Relaxed surfaces of TeMnAg2O6 (P-31c)

Miller indices refer to the conventional cell with roughly a = 5.1 Å, c = 11.2 Å. A slab's termination, or an adsorbate's site, needn't be the most stable one. Unless it was free, the lattice is the bulk crystal's, which may come from another functional.

A (0001) slab with H2O added as an adsorbate (12 Ag, 2 H, 6 Mn, 37 O and 6 Te atoms), relaxed in r2SCAN+U with the first 18 atoms held:
63
Lattice="0 8.8743 0 -7.6854 4.4371 0 0 0 24.8225" pbc="T T F"
Ag -2.524 1.516 6.292
Ag -5.087 5.953 6.293
Ag -7.648 10.39 6.292
O -0.51 1.522 7.262
O -3.546 3.256 7.259
O -6.087 4.201 7.262
O -0.963 4.202 7.262
O -3.072 5.959 7.262
O -6.107 7.693 7.26
O -0.984 7.693 7.259
O -3.525 8.639 7.263
O -5.634 10.396 7.264
Mn -5.088 2.993 8.325
Mn -7.65 7.43 8.325
Mn -2.527 7.43 8.325
Te -7.651 4.471 8.371
Te -2.527 4.471 8.371
Te -5.089 8.909 8.373
O -1.538 3.164 9.424
O -4.146 4.273 9.407
O -7.023 5.975 9.421
O -1.9 5.975 9.421
O -4.099 7.603 9.427
O -6.708 8.711 9.409
O -1.584 8.71 9.408
O -4.462 10.413 9.422
O -6.661 12.04 9.426
Ag -5.207 5.889 10.795
Ag -0.084 5.895 10.798
Ag -2.647 10.332 10.794
Ag -0.475 3.176 11.554
Ag -3.049 7.619 11.57
Ag -5.607 12.05 11.562
O -1.595 1.481 12.922
O -3.791 3.109 12.936
O -1.543 4.804 12.94
O -4.167 5.907 12.922
O -1.207 7.541 12.923
O -4.116 9.25 12.944
O -6.715 10.347 12.937
O -6.673 4.8 12.958
O -6.363 7.543 12.953
Te -3.161 4.612 13.985
Mn -5.734 6.084 14.031
Mn -0.62 6.085 14.022
Te -5.723 9.045 13.995
Te -0.612 9.046 13.985
Mn -3.172 10.523 14.026
O -2.621 3.123 15.097
O -4.731 4.881 15.088
O -7.278 5.822 15.103
O -2.174 5.868 15.065
O -5.164 7.557 15.097
O -0.061 7.558 15.115
O -7.297 9.324 15.1
O -2.186 9.29 15.066
O -4.713 10.269 15.101
Ag -0.609 3.124 16.056
Ag -5.701 12.012 16.084
Ag -3.333 7.603 16.297
H -0.849 7.46 16.696
O -1.364 7.309 17.522
H -1.328 6.351 17.621

A (0001) slab with H2O added as an adsorbate (12 Ag, 2 H, 6 Mn, 37 O and 6 Te atoms), relaxed in r2SCAN+U with the first 18 atoms held:
63
Lattice="0 8.8743 0 -7.6854 4.4371 0 0 0 24.8225" pbc="T T F"
Ag -2.524 1.516 6.292
Ag -5.087 5.953 6.293
Ag -7.648 10.39 6.292
O -0.51 1.522 7.262
O -3.546 3.256 7.259
O -6.087 4.201 7.262
O -0.963 4.202 7.262
O -3.072 5.959 7.262
O -6.107 7.693 7.26
O -0.984 7.693 7.259
O -3.525 8.639 7.263
O -5.634 10.396 7.264
Mn -5.088 2.993 8.325
Mn -7.65 7.43 8.325
Mn -2.527 7.43 8.325
Te -7.651 4.471 8.371
Te -2.527 4.471 8.371
Te -5.089 8.909 8.373
O -1.539 3.164 9.423
O -4.146 4.272 9.409
O -7.025 5.976 9.423
O -1.902 5.976 9.423
O -4.1 7.602 9.426
O -6.709 8.71 9.41
O -1.585 8.709 9.409
O -4.464 10.414 9.424
O -6.662 12.04 9.425
Ag -5.191 5.89 10.801
Ag -0.063 5.896 10.803
Ag -2.629 10.332 10.801
Ag -0.352 3.108 11.535
Ag -2.924 7.548 11.55
Ag -5.483 11.98 11.543
O -1.451 1.411 12.909
O -3.646 3.037 12.918
O -6.53 4.731 12.941
O -1.399 4.736 12.925
O -4.024 5.836 12.907
O -6.217 7.471 12.934
O -1.065 7.469 12.909
O -3.973 9.18 12.927
O -6.571 10.278 12.926
Te -3.02 4.542 13.968
Mn -5.59 6.013 14.019
Mn -0.474 6.013 14.01
Te -5.581 8.974 13.979
Te -0.469 8.977 13.969
Mn -3.027 10.451 14.013
O -2.477 3.053 15.08
O -4.587 4.81 15.074
O -7.135 5.753 15.087
O -2.03 5.796 15.05
O -5.018 7.486 15.081
O -7.154 9.249 15.087
O -2.045 9.216 15.051
O -4.569 10.195 15.086
O -7.601 11.926 15.098
Ag -0.469 3.053 16.047
Ag -5.556 11.939 16.068
Ag -3.182 7.531 16.277
H -0.699 7.371 16.694
O -1.218 7.233 17.52
H -1.202 6.276 17.628

A (0001) slab (12 Ag, 6 Mn, 36 O and 6 Te atoms), relaxed in r2SCAN+U with the first 18 atoms held:
60
Lattice="0 8.8743 0 -7.6854 4.4371 0 0 0 24.8225" pbc="T T F"
Ag -2.524 1.516 6.292
Ag -5.087 5.953 6.293
Ag -7.648 10.39 6.292
O -0.51 1.522 7.262
O -3.546 3.256 7.259
O -6.087 4.201 7.262
O -0.963 4.202 7.262
O -3.072 5.959 7.262
O -6.107 7.693 7.26
O -0.984 7.693 7.259
O -3.525 8.639 7.263
O -5.634 10.396 7.264
Mn -5.088 2.993 8.325
Mn -7.65 7.43 8.325
Mn -2.527 7.43 8.325
Te -7.651 4.471 8.371
Te -2.527 4.471 8.371
Te -5.089 8.909 8.373
O -1.539 3.165 9.424
O -4.147 4.273 9.409
O -7.026 5.976 9.423
O -1.902 5.976 9.423
O -4.1 7.602 9.425
O -6.709 8.71 9.411
O -1.585 8.709 9.409
O -4.464 10.414 9.425
O -6.662 12.04 9.425
Ag -5.184 5.901 10.801
Ag -0.061 5.902 10.801
Ag -2.62 10.339 10.8
Ag -0.349 3.116 11.541
Ag -2.912 7.553 11.541
Ag -5.473 11.989 11.541
O -1.433 1.416 12.917
O -3.631 3.044 12.917
O -6.509 4.746 12.933
O -1.386 4.746 12.933
O -3.995 5.854 12.917
O -6.193 7.482 12.918
O -1.069 7.482 12.918
O -3.948 9.183 12.934
O -6.557 10.291 12.917
Te -3.004 4.547 13.972
Mn -5.572 6.029 14.015
Mn -0.449 6.028 14.015
Te -5.566 8.984 13.972
Te -0.441 8.984 13.972
Mn -3.011 10.465 14.014
O -2.463 3.061 15.082
O -4.569 4.823 15.077
O -7.114 5.77 15.082
O -1.991 5.77 15.082
O -5.025 7.498 15.082
O -7.131 9.26 15.077
O -2.007 9.26 15.077
O -4.552 10.207 15.082
O -7.587 11.935 15.082
Ag -3.011 7.511 16.048
Ag -0.449 3.073 16.05
Ag -5.572 11.948 16.05

A (0001) slab with NH3 added as an adsorbate (12 Ag, 3 H, 6 Mn, 1 N, 36 O and 6 Te atoms), relaxed in r2SCAN+U with the first 18 atoms held:
64
Lattice="0 8.8743 0 -7.6854 4.4371 0 0 0 24.8225" pbc="T T F"
Ag -2.524 1.516 6.292
Ag -5.087 5.953 6.293
Ag -7.648 10.39 6.292
O -0.51 1.522 7.262
O -3.546 3.256 7.259
O -6.087 4.201 7.262
O -0.963 4.202 7.262
O -3.072 5.959 7.262
O -6.107 7.693 7.26
O -0.984 7.693 7.259
O -3.525 8.639 7.263
O -5.634 10.396 7.264
Mn -5.088 2.993 8.325
Mn -7.65 7.43 8.325
Mn -2.527 7.43 8.325
Te -7.651 4.471 8.371
Te -2.527 4.471 8.371
Te -5.089 8.909 8.373
O -1.539 3.163 9.423
O -4.146 4.273 9.408
O -7.025 5.976 9.422
O -1.901 5.975 9.422
O -4.1 7.602 9.426
O -6.708 8.71 9.41
O -1.584 8.71 9.408
O -4.463 10.413 9.423
O -6.662 12.04 9.426
Ag -5.203 5.89 10.796
Ag -0.077 5.894 10.8
Ag -2.642 10.329 10.8
Ag -0.439 3.153 11.546
Ag -3.01 7.592 11.563
Ag -5.568 12.031 11.556
O -1.547 1.459 12.926
O -3.748 3.084 12.937
O -1.497 4.777 12.937
O -4.129 5.878 12.916
O -1.165 7.515 12.916
O -4.071 9.226 12.937
O -6.669 10.325 12.933
O -6.632 4.775 12.961
O -6.322 7.516 12.952
Te -3.115 4.59 13.981
Mn -5.692 6.056 14.029
Mn -0.578 6.063 14.021
Te -5.679 9.022 13.984
Te -0.574 9.016 13.988
Mn -3.125 10.495 14.026
O -2.586 3.098 15.1
O -4.68 4.868 15.092
O -7.23 5.788 15.112
O -2.132 5.849 15.056
O -5.117 7.533 15.09
O -0.026 7.53 15.112
O -7.245 9.306 15.098
O -2.15 9.257 15.064
O -4.664 10.233 15.1
Ag -0.565 3.107 16.016
Ag -5.67 11.988 16.014
Ag -3.388 7.547 16.365
H -0.921 7.441 16.91
N -1.614 7.439 17.663
H -1.505 6.585 18.194
H -1.431 8.224 18.273

A (0001) slab with NH3 added as an adsorbate (12 Ag, 3 H, 6 Mn, 1 N, 36 O and 6 Te atoms), relaxed in r2SCAN+U with the first 18 atoms held:
64
Lattice="0 8.8743 0 -7.6854 4.4371 0 0 0 24.8225" pbc="T T F"
Ag -2.524 1.516 6.292
Ag -5.087 5.953 6.293
Ag -7.648 10.39 6.292
O -0.51 1.522 7.262
O -3.546 3.256 7.259
O -6.087 4.201 7.262
O -0.963 4.202 7.262
O -3.072 5.959 7.262
O -6.107 7.693 7.26
O -0.984 7.693 7.259
O -3.525 8.639 7.263
O -5.634 10.396 7.264
Mn -5.088 2.993 8.325
Mn -7.65 7.43 8.325
Mn -2.527 7.43 8.325
Te -7.651 4.471 8.371
Te -2.527 4.471 8.371
Te -5.089 8.909 8.373
O -1.538 3.169 9.42
O -4.147 4.27 9.416
O -7.025 5.979 9.425
O -1.899 5.978 9.424
O -4.1 7.606 9.421
O -6.709 8.707 9.417
O -1.586 8.708 9.416
O -4.461 10.416 9.426
O -6.662 12.044 9.421
Ag -2.526 1.488 10.801
Ag -5.096 5.924 10.799
Ag -7.655 10.358 10.802
Ag -0.016 2.925 11.522
Ag -2.58 7.368 11.511
Ag -5.136 11.798 11.526
O -1 1.237 12.912
O -3.189 2.857 12.881
O -6.091 4.596 12.886
O -0.963 4.573 12.908
O -3.567 5.684 12.89
O -5.77 7.31 12.898
O -0.653 7.301 12.889
O -3.515 9.005 12.922
O -6.133 10.107 12.89
Te -2.588 4.373 13.944
Te -5.145 8.814 13.947
Te -0.008 8.798 13.947
Mn -5.134 5.844 13.989
Mn -0.014 5.858 13.994
Mn -2.572 10.291 13.998
O -4.169 4.602 15.02
O -7.11 11.758 15.028
O -2.044 2.887 15.06
O -6.679 5.585 15.073
O -1.56 5.583 15.066
O -4.603 7.323 15.065
O -6.7 9.089 15.063
O -1.567 9.087 15.072
O -4.135 10.05 15.056
Ag -0.032 2.909 15.987
Ag -2.578 7.33 15.983
Ag -5.021 11.548 16.322
H -6.178 4.856 16.864
N -5.81 4.271 17.619
H -5.115 4.803 18.124
H -6.564 4.041 18.251
